Relaxed crystal structures

SnSiTe3 (C2/m), relaxed in r2SCAN+rVV10:
{"group": "C2/m", "cell": {"a": 13.156, "b": 4.05, "c": 12.263, "beta": 90.41}, "sites": [["Sn", "4i", 0.0953, 0, 0.1136], ["Si", "4i", 0.3953, 0, 0.2986], ["Te", "4i", 0.151, 0, 0.581], ["Te", "4i", 0.3194, 0, 0.1119], ["Te", "4i", 0.4118, 0, 0.7093]]}

GeSiTe3 (C2/m), relaxed in r2SCAN+rVV10:
{"group": "C2/m", "cell": {"a": 12.914, "b": 3.981, "c": 12.229, "beta": 89.37}, "sites": [["Ge", "4i", 0.1044, 0, 0.1179], ["Si", "4i", 0.3943, 0, 0.2935], ["Te", "4i", 0.1485, 0, 0.5816], ["Te", "4i", 0.3166, 0, 0.1087], ["Te", "4i", 0.4089, 0, 0.723]]}

GeSiS3 (C2/m), relaxed in r2SCAN+rVV10:
{"group": "C2/m", "cell": {"a": 11.364, "b": 3.428, "c": 11.274, "beta": 91.31}, "sites": [["Ge", "4i", 0.1026, 0, 0.1279], ["Si", "4i", 0.3911, 0, 0.2992], ["S", "4i", 0.1458, 0, 0.5902], ["S", "4i", 0.3116, 0, 0.1302], ["S", "4i", 0.419, 0, 0.719]]}

SnSiSe3 (C2/m), relaxed in r2SCAN+rVV10:
{"group": "C2/m", "cell": {"a": 12.206, "b": 3.689, "c": 11.784, "beta": 91.58}, "sites": [["Sn", "4i", 0.0973, 0, 0.1243], ["Si", "4i", 0.3938, 0, 0.3021], ["Se", "4i", 0.1501, 0, 0.5862], ["Se", "4i", 0.3207, 0, 0.1255], ["Se", "4i", 0.417, 0, 0.7032]]}
